Relaxed point defects in Ga2O3 (C2/m)

Each is one defect in a periodic cell, named by the atoms that it adds and removes. Nearby atoms may have rearranged, and its site needn't be the most stable one. Unless it was free, the lattice is the bulk crystal's, which may come from another functional.

Sb in place of one O atom (Ga32O47Sb, charge -1), loosely relaxed in r2SCAN:
80
Lattice="7.5162 1.5195 -5.6376 -6.1277 7.5977 -0.0024 4.7393 7.5977 5.6424" pbc="T T T"
O 3.416 6.112 -5.272
Ga 5.234 3.058 -4.577
Ga 5.342 6.048 -4.644
O 7.13 3.098 -4.411
O 1.012 7.531 -4.396
Ga 1.933 9.115 -4.443
Ga 8.243 4.505 -3.955
Ga 2.125 6.125 -3.918
O 5.203 7.555 -3.522
O 4.962 1.514 -3.45
O 4.912 4.578 -3.437
Sb 3.131 9.119 -2.358
O 2.579 3.014 -2.222
O 2.573 5.955 -2.152
O 8.683 7.637 -2.205
O 2.533 12.271 -2.189
Ga 5.37 4.617 -1.667
Ga -0.699 6.031 -1.694
Ga -0.652 9.114 -1.696
Ga 5.355 7.665 -1.647
Ga 5.372 10.596 -1.647
Ga 5.404 13.67 -1.63
O 0.289 4.515 -1.368
O 6.374 6.125 -1.357
O 0.275 7.553 -1.406
O 0.239 10.691 -1.398
O 6.384 12.144 -1.352
O 6.452 9.125 -1.314
Ga 2.264 1.481 -1.144
Ga 8.293 6.146 -1.054
Ga 2.185 4.475 -1.013
Ga 8.325 9.14 -1.039
Ga 2.138 7.448 -0.882
Ga 2.108 10.783 -0.909
O -2.024 6.049 -0.412
O -1.998 9.102 -0.421
O 4.05 13.695 -0.359
O 4.076 4.542 -0.329
O 10.196 9.127 -0.349
O 4.17 7.51 -0.159
O 4.181 10.732 -0.173
O -4.045 7.587 0.135
O 8.135 7.614 0.342
O 2.056 2.973 0.358
O 2.01 6.005 0.405
O 8.126 10.648 0.387
O 2.018 12.218 0.379
O 2.019 9.132 0.477
Ga -2.131 7.592 0.959
Ga -2.154 10.656 0.998
Ga 3.86 15.178 1.038
Ga 3.922 6.064 1.116
Ga 3.881 9.131 1.102
Ga 3.952 12.168 1.083
O -0.263 4.491 1.323
O -0.237 7.589 1.298
O -0.25 10.666 1.329
O 5.827 6.058 1.433
O 5.79 9.137 1.433
O 5.845 12.218 1.44
Ga 6.774 7.609 1.606
Ga 0.644 6.036 1.689
Ga 0.667 9.125 1.727
Ga 6.773 10.666 1.668
Ga 0.712 12.165 1.693
O -2.296 9.154 2.117
O 3.569 4.539 2.225
O 3.521 13.664 2.2
O 3.487 7.591 2.251
O 3.527 10.656 2.273
O 1.236 15.174 3.324
O 1.144 9.147 3.484
O 1.169 12.13 3.453
Ga 4.002 7.585 3.976
Ga 4.021 10.594 4.023
O -1.093 13.678 4.244
O 5.049 9.08 4.256
Ga 0.846 13.678 4.511
Ga 0.756 10.65 4.634
O 2.654 10.639 5.284

Sb in place of one O atom (Ga32O47Sb, charge +1), loosely relaxed in r2SCAN:
80
Lattice="7.5162 1.5195 -5.6376 -6.1277 7.5977 -0.0024 4.7393 7.5977 5.6424" pbc="T T T"
O 3.414 6.094 -5.319
Ga 5.318 3.057 -4.597
Ga 5.293 6.04 -4.626
O 7.222 3.041 -4.268
O 1.082 7.599 -4.255
Ga 8.231 4.553 -3.963
Ga 2.094 6.086 -4.001
Ga 2.085 9.117 -3.961
O 4.919 1.496 -3.486
O 4.827 7.534 -3.489
O 4.927 4.548 -3.433
O 8.917 7.44 -2.31
O 2.62 3.043 -2.196
O 2.574 6.084 -2.221
O 2.548 9.098 -2.187
O 2.605 12.12 -2.195
Ga 5.391 4.43 -1.672
Ga 5.188 7.28 -1.721
Ga -0.758 9.057 -1.709
Ga 5.162 10.941 -1.742
Ga -0.708 6.052 -1.648
Ga 8.907 9.123 -1.466
O 6.402 12.3 -1.471
O 0.309 4.562 -1.374
O 6.414 5.912 -1.418
O 0.266 10.542 -1.39
O 0.251 7.578 -1.321
Ga 2.14 7.58 -1.052
Ga 2.242 1.549 -1.012
Ga 2.197 4.572 -1.046
Ga 8.318 6.031 -1.011
Sb 6.544 9.102 -0.993
Ga 2.136 10.622 -1.037
O 4.071 4.564 -0.364
O 10.381 9.14 -0.378
O -2.024 6.093 -0.335
O 3.969 7.53 -0.306
O -2.029 9.099 -0.348
O 3.97 10.672 -0.318
O 4.115 13.653 -0.347
O 2.016 3.07 0.336
O 1.979 6.074 0.343
O -4.123 7.605 0.341
O 1.974 9.09 0.35
O 8.224 7.402 0.417
O 8.22 10.818 0.389
O 1.993 12.128 0.374
Ga 3.816 9.125 1.035
Ga -2.233 10.68 1.005
Ga 3.883 6.094 1.062
Ga -2.263 7.588 1.06
O 6.02 9.12 1.071
Ga 3.91 12.148 1.057
Ga 3.926 15.137 1.063
O -0.329 4.533 1.392
O 5.799 6.096 1.387
O -0.347 10.661 1.351
O 5.839 12.157 1.361
Ga 0.664 6.036 1.631
O -0.371 7.588 1.621
Ga 0.629 9.153 1.612
Ga 6.92 7.518 1.693
Ga 6.932 10.726 1.698
Ga 0.667 12.167 1.674
O -2.696 9.173 2.126
O 3.541 4.587 2.177
O 3.607 7.646 2.242
O 3.661 10.614 2.195
O 3.576 13.638 2.233
O 1.375 9.278 3.3
O 1.227 12.176 3.421
O 1.175 15.225 3.451
Ga -2.131 12.277 3.948
Ga 4.253 7.658 3.971
Ga 4.028 10.665 3.98
O 5.123 9.207 4.213
O -1.03 13.697 4.255
Ga 0.785 10.674 4.591
Ga 0.854 13.669 4.602
O 2.726 10.656 5.283

Sb in place of one O atom (Ga32O47Sb, charge +3), loosely relaxed in r2SCAN:
80
Lattice="7.5162 1.5195 -5.6376 -6.1277 7.5977 -0.0024 4.7393 7.5977 5.6424" pbc="T T T"
O 3.435 6.138 -5.275
Ga 1.752 9.19 -4.926
Ga 5.296 6.012 -4.673
Ga 5.2 3.067 -4.534
O 7.079 3.125 -4.29
O 1.023 7.605 -4.311
Ga 8.173 4.566 -3.952
Ga 2.1 6.136 -3.961
O 4.897 1.527 -3.414
O 4.853 4.616 -3.407
O 4.746 7.831 -3.301
Sb 3.227 9.205 -2.843
O 2.574 3.038 -2.202
O 2.524 6.142 -2.158
O 8.77 7.596 -2.173
O 2.561 12.087 -2.174
Ga 5.418 4.565 -1.665
Ga -0.624 6.041 -1.655
Ga -0.661 9.128 -1.686
Ga 5.484 7.584 -1.553
Ga 5.418 13.697 -1.608
Ga 5.508 10.66 -1.512
O 6.456 6.064 -1.382
O 0.329 7.612 -1.354
O 0.328 10.645 -1.386
O 6.45 12.189 -1.364
O 0.31 4.499 -1.314
O 6.465 9.112 -1.335
Ga 2.285 1.48 -1.19
Ga 2.2 4.524 -1.037
Ga 8.374 6.082 -1.039
Ga 8.366 9.115 -1.011
Ga 2.148 7.475 -0.799
Ga 2.142 10.763 -0.793
O 4.085 4.555 -0.349
O -1.956 6.04 -0.323
O 4.088 7.575 -0.31
O -1.979 9.143 -0.329
O 10.26 9.118 -0.316
O 4.112 10.668 -0.262
O 4.076 13.628 -0.323
O -3.986 7.583 0.067
O 8.173 7.592 0.329
O 2.03 3.008 0.401
O 2.009 6.002 0.417
O 2.008 9.127 0.35
O 8.138 10.639 0.36
O 2.013 12.187 0.45
Ga -2.059 7.586 0.844
Ga -2.242 10.678 1.02
Ga 3.927 6.038 1.075
Ga 3.943 9.139 1.069
Ga 3.955 12.17 1.136
Ga 3.864 15.175 1.094
O 5.804 6.081 1.387
O -0.278 7.587 1.431
O 5.826 9.118 1.412
O -0.355 10.594 1.418
O 5.858 12.194 1.423
O -0.374 4.579 1.481
Ga 6.831 7.592 1.602
Ga 0.694 6.052 1.736
Ga 0.707 9.119 1.725
Ga 6.812 10.654 1.671
Ga 0.624 12.142 1.694
O 3.458 7.599 2.13
O 3.575 4.54 2.246
O -2.705 8.977 2.341
O 3.586 10.611 2.261
O 3.563 13.667 2.256
O 1.295 15.173 3.313
O 1.176 12.136 3.432
O 1.213 9.109 3.471
Ga 3.904 7.571 3.855
Ga 4.053 10.571 4.033
O -1.112 13.738 4.292
O 5.023 8.991 4.375
Ga 0.865 13.675 4.463
Ga 0.822 10.643 4.605
O 2.677 10.644 5.286

Sb in place of one O atom (Ga32O47Sb, atomic moments summing to 0.7 μB), loosely relaxed in r2SCAN:
80
Lattice="7.5162 1.5195 -5.6376 -6.1277 7.5977 -0.0024 4.7393 7.5977 5.6424" pbc="T T T"
O 3.427 6.125 -5.275
Ga 5.229 3.059 -4.572
Ga 5.335 6.048 -4.645
Ga 1.9 9.11 -4.515
O 7.12 3.1 -4.409
O 1.009 7.522 -4.386
Ga 8.223 4.516 -3.967
Ga 2.129 6.116 -3.926
O 5.19 7.568 -3.524
O 4.961 1.515 -3.435
O 4.899 4.582 -3.432
Sb 3.123 9.152 -2.433
O 2.594 3.017 -2.216
O 8.685 7.64 -2.195
O 2.525 12.287 -2.203
O 2.566 6.01 -2.139
Ga 5.362 4.614 -1.661
Ga -0.655 6.057 -1.694
Ga 5.348 7.647 -1.656
Ga -0.657 9.129 -1.679
Ga 5.456 10.641 -1.591
Ga 5.405 13.693 -1.615
O 0.304 4.521 -1.378
O 6.37 6.123 -1.355
O 0.336 7.592 -1.413
O 0.239 10.697 -1.373
O 6.441 9.115 -1.325
O 6.42 12.182 -1.348
Ga 2.259 1.484 -1.146
Ga 2.193 4.478 -1.013
Ga 8.292 6.15 -1.046
Ga 8.331 9.138 -1.03
Ga 2.118 10.815 -0.945
Ga 2.162 7.427 -0.807
O -1.998 6.066 -0.422
O -1.993 9.102 -0.377
O 4.047 13.682 -0.351
O 4.068 4.532 -0.318
O 10.205 9.124 -0.342
O 4.125 7.494 -0.193
O 4.181 10.725 -0.209
O -4.04 7.587 0.125
O 8.138 7.612 0.345
O 2.048 2.968 0.361
O 2.001 5.981 0.431
O 2.035 9.102 0.416
O 8.129 10.644 0.378
O 2.01 12.198 0.385
Ga -2.117 7.574 0.932
Ga -2.196 10.63 1.032
Ga 3.858 15.178 1.049
Ga 3.922 6.041 1.124
Ga 3.9 9.131 1.091
Ga 3.951 12.169 1.083
O -0.281 4.501 1.321
O -0.239 7.6 1.313
O 5.821 6.052 1.422
O 5.799 9.129 1.414
O -0.294 10.618 1.379
O 5.852 12.204 1.437
Ga 6.78 7.598 1.61
Ga 0.627 6.034 1.711
Ga 0.712 9.113 1.714
Ga 6.79 10.655 1.673
Ga 0.681 12.139 1.685
O 3.57 4.523 2.241
O 3.485 7.592 2.228
O -2.474 9.089 2.198
O 3.537 13.666 2.209
O 3.527 10.646 2.253
O 1.247 15.184 3.324
O 1.176 12.135 3.438
O 1.154 9.139 3.478
Ga 3.987 7.596 3.956
Ga 4.025 10.607 4.01
O -1.094 13.701 4.248
O 5.044 9.085 4.251
Ga 0.857 13.681 4.496
Ga 0.792 10.659 4.626
O 2.663 10.646 5.279

Sb in place of one O atom (Ga32O47Sb, charge +2, atomic moments summing to 0.7 μB), loosely relaxed in r2SCAN:
80
Lattice="7.5162 1.5195 -5.6376 -6.1277 7.5977 -0.0024 4.7393 7.5977 5.6424" pbc="T T T"
O 3.431 6.147 -5.257
Ga 1.791 9.143 -4.775
Ga 5.299 6.027 -4.662
Ga 5.213 3.068 -4.56
O 0.983 7.545 -4.384
O 7.097 3.12 -4.345
Ga 8.189 4.555 -3.958
Ga 2.083 6.114 -3.953
O 4.924 1.528 -3.43
O 4.89 4.606 -3.413
O 4.783 7.858 -3.268
Sb 3.14 9.047 -2.702
O 2.576 3.017 -2.222
O 2.531 6.02 -2.168
O 8.727 7.614 -2.184
O 2.56 12.154 -2.183
Ga 5.423 4.545 -1.659
Ga -0.658 9.114 -1.69
Ga -0.659 6.038 -1.641
Ga 5.476 10.673 -1.593
Ga 5.411 13.706 -1.613
Ga 5.513 7.592 -1.521
O 6.449 6.054 -1.372
O 0.315 7.586 -1.366
O 0.359 10.628 -1.425
O 6.437 12.197 -1.357
O 0.293 4.504 -1.314
O 6.458 9.141 -1.323
Ga 2.267 1.481 -1.178
Ga 2.201 4.481 -1.03
Ga 8.362 6.1 -1.048
Ga 8.36 9.136 -1.034
Ga 2.166 7.438 -0.871
Ga 2.182 10.785 -0.835
O -1.986 9.138 -0.371
O 4.098 4.524 -0.343
O -1.979 6.061 -0.293
O 4.129 7.543 -0.273
O 10.228 9.129 -0.341
O 4.128 10.69 -0.27
O 4.062 13.649 -0.335
O -4.018 7.6 0.095
O 8.148 7.6 0.331
O 2.033 9.132 0.339
O 2.028 3.01 0.382
O 2.024 6.002 0.402
O 8.137 10.653 0.359
O 2.025 12.196 0.432
Ga -2.091 7.636 0.901
Ga 3.928 6.032 1.08
Ga 3.928 9.126 1.069
Ga -2.225 10.641 1.051
Ga 3.951 12.171 1.12
Ga 3.834 15.169 1.086
O 5.812 6.07 1.397
O -0.261 7.592 1.393
O 5.814 9.113 1.406
O -0.309 10.615 1.375
O 5.843 12.181 1.41
O -0.363 4.574 1.466
Ga 6.813 7.59 1.62
Ga 0.698 6.057 1.709
Ga 0.722 9.124 1.692
Ga 6.802 10.646 1.658
Ga 0.655 12.149 1.699
O 3.569 4.538 2.242
O 3.457 7.59 2.155
O -2.553 9.06 2.231
O 3.563 10.619 2.245
O 3.549 13.662 2.256
O 1.286 15.168 3.327
O 1.186 12.147 3.446
O 1.191 9.13 3.453
Ga 3.933 7.585 3.885
Ga 4.04 10.583 4.015
O 5.03 9.033 4.301
O -1.103 13.729 4.255
Ga 0.854 13.68 4.499
Ga 0.81 10.647 4.602
O 2.67 10.652 5.282
